Relaxed crystal structures

AgBiW2O8 (C2/m), relaxed in r2SCAN+rVV10:
{"group": "C2/m", "cell": {"a": 10.084, "b": 10.932, "c": 7.235, "beta": 127.85}, "sites": [["Ag", "4i", 0.1934, 0, 0.514], ["Bi", "4g", 0, 0.2081, 0], ["W", "4h", 0, 0.3387, 0.5], ["W", "4i", 0.2866, 0, 0.0215], ["O", "4i", 0.0599, 0, 0.8474], ["O", "4i", 0.479, 0, 0.6618], ["O", "8j", 0.0559, 0.2395, 0.3641], ["O", "8j", 0.1742, 0.3735, 0.0976], ["O", "8j", 0.2227, 0.3783, 0.7618]]}

KLaW2O8 (C2/m), relaxed in r2SCAN+rVV10:
{"group": "C2/m", "cell": {"a": 10.298, "b": 10.888, "c": 7.546, "beta": 126.45}, "sites": [["K", "4i", 0.1896, 0, 0.526], ["La", "4g", 0, 0.1967, 0], ["W", "4h", 0, 0.3362, 0.5], ["W", "4i", 0.2991, 0, 0.0556], ["O", "4i", 0.0774, 0, 0.8954], ["O", "4i", 0.4848, 0, 0.6591], ["O", "8j", 0.0475, 0.2366, 0.3602], ["O", "8j", 0.1728, 0.3742, 0.0687], ["O", "8j", 0.2169, 0.3756, 0.7359]]}

AgMo2SbO8 (C2/m), relaxed in r2SCAN+rVV10:
{"group": "C2/m", "cell": {"a": 10.411, "b": 10.918, "c": 7.09, "beta": 129.23}, "sites": [["Ag", "4i", 0.2031, 0, 0.4863], ["Sb", "4g", 0, 0.2333, 0], ["Mo", "4h", 0, 0.3429, 0.5], ["Mo", "4i", 0.2811, 0, 0.003], ["O", "4i", 0.0662, 0, 0.7923], ["O", "4i", 0.4741, 0, 0.6551], ["O", "8j", 0.0588, 0.2487, 0.3617], ["O", "8j", 0.1635, 0.373, 0.1045], ["O", "8j", 0.2207, 0.3789, 0.7824]]}

BiAuMo2O8 (C2/m), relaxed in r2SCAN+rVV10:
{"group": "C2/m", "cell": {"a": 10.919, "b": 11.309, "c": 7.475, "beta": 136.47}, "sites": [["Au", "4i", 0.2064, 0, 0.4504], ["Bi", "4g", 0, 0.2234, 0], ["Mo", "4h", 0, 0.3385, 0.5], ["Mo", "4i", 0.2769, 0, -0.0249], ["O", "4i", 0.0431, 0, 0.73], ["O", "4i", 0.4647, 0, 0.6343], ["O", "8j", 0.0606, 0.2506, 0.3797], ["O", "8j", 0.17, 0.3779, 0.1111], ["O", "8j", 0.2296, 0.3801, 0.8201]]}

KLaMo2O8 (C2/m), relaxed in r2SCAN+rVV10:
{"group": "C2/m", "cell": {"a": 10.246, "b": 10.918, "c": 7.565, "beta": 126.86}, "sites": [["K", "4i", 0.1896, 0, 0.5257], ["La", "4g", 0, 0.1936, 0], ["Mo", "4h", 0, 0.3331, 0.5], ["Mo", "4i", 0.3034, 0, 0.0561], ["O", "4i", 0.0794, 0, 0.8988], ["O", "4i", 0.4851, 0, 0.6616], ["O", "8j", 0.0457, 0.2358, 0.3589], ["O", "8j", 0.1727, 0.3743, 0.068], ["O", "8j", 0.2167, 0.375, 0.7325]]}

BiCuMo2O8 (C2/m), relaxed in r2SCAN+rVV10:
{"group": "C2/m", "cell": {"a": 10.365, "b": 11.623, "c": 7.237, "beta": 135.02}, "sites": [["Cu", "4i", 0.2432, 0, 0.5323], ["Bi", "4g", 0, 0.2386, 0], ["Mo", "4h", 0, 0.3498, 0.5], ["Mo", "4i", 0.247, 0, -0.0454], ["O", "4i", 0.0075, 0, 0.7194], ["O", "4i", 0.4762, 0, 0.6564], ["O", "8j", 0.0607, 0.2599, 0.3757], ["O", "8j", 0.1958, 0.3848, 0.1473], ["O", "8j", 0.2435, 0.3844, 0.8186]]}

BiCuW2O8 (C2/m), relaxed in r2SCAN+rVV10:
{"group": "C2/m", "cell": {"a": 10.4, "b": 11.644, "c": 7.249, "beta": 134.64}, "sites": [["Cu", "4i", 0.2386, 0, 0.5227], ["Bi", "4g", 0, 0.2406, 0], ["W", "4h", 0, 0.3513, 0.5], ["W", "4i", 0.2484, 0, -0.0423], ["O", "4i", 0.0102, 0, 0.7199], ["O", "4i", 0.4747, 0, 0.6534], ["O", "8j", 0.0606, 0.2598, 0.3758], ["O", "8j", 0.1926, 0.3839, 0.1416], ["O", "8j", 0.2414, 0.3853, 0.8186]]}

AgBiMo2O8 (C2/m), relaxed in r2SCAN+rVV10:
{"group": "C2/m", "cell": {"a": 9.97, "b": 10.879, "c": 7.27, "beta": 127.93}, "sites": [["Ag", "4i", 0.1895, 0, 0.5094], ["Bi", "4g", 0, 0.1941, 0], ["Mo", "4h", 0, 0.3318, 0.5], ["Mo", "4i", 0.2967, 0, 0.0277], ["O", "4i", 0.0626, 0, 0.8653], ["O", "4i", 0.4782, 0, 0.6668], ["O", "8j", 0.0539, 0.2337, 0.3628], ["O", "8j", 0.1772, 0.3729, 0.0978], ["O", "8j", 0.2212, 0.3775, 0.7524]]}

AgW2SbO8 (C2/m), relaxed in r2SCAN+rVV10:
{"group": "C2/m", "cell": {"a": 10.471, "b": 10.959, "c": 7.09, "beta": 128.68}, "sites": [["Ag", "4i", 0.2004, 0, 0.4871], ["Sb", "4g", 0, 0.2363, 0], ["W", "4h", 0, 0.3454, 0.5], ["W", "4i", 0.2799, 0, 0.0038], ["O", "4i", 0.0671, 0, 0.788], ["O", "4i", 0.473, 0, 0.653], ["O", "8j", 0.0586, 0.2494, 0.362], ["O", "8j", 0.162, 0.3738, 0.1035], ["O", "8j", 0.2187, 0.3797, 0.7826]]}

BiAuW2O8 (C2/m), relaxed in r2SCAN+rVV10:
{"group": "C2/m", "cell": {"a": 10.899, "b": 11.319, "c": 7.452, "beta": 135.57}, "sites": [["Au", "4i", 0.2061, 0, 0.4527], ["Bi", "4g", 0, 0.2267, 0], ["W", "4h", 0, 0.3411, 0.5], ["W", "4i", 0.2754, 0, -0.023], ["O", "4i", 0.044, 0, 0.7326], ["O", "4i", 0.465, 0, 0.6348], ["O", "8j", 0.0602, 0.2509, 0.3786], ["O", "8j", 0.1693, 0.3775, 0.1104], ["O", "8j", 0.2277, 0.3813, 0.818]]}

RbLaW2O8 (C2/m), relaxed in r2SCAN+rVV10:
{"group": "C2/m", "cell": {"a": 10.329, "b": 10.899, "c": 7.636, "beta": 125.93}, "sites": [["Rb", "4i", 0.1842, 0, 0.5315], ["La", "4g", 0, 0.197, 0], ["W", "4h", 0, 0.3368, 0.5], ["W", "4i", 0.3019, 0, 0.0656], ["O", "4i", 0.0822, 0, 0.9061], ["O", "4i", 0.4852, 0, 0.6554], ["O", "8j", 0.0447, 0.2383, 0.3571], ["O", "8j", 0.1678, 0.374, 0.0549], ["O", "8j", 0.216, 0.3746, 0.7313]]}
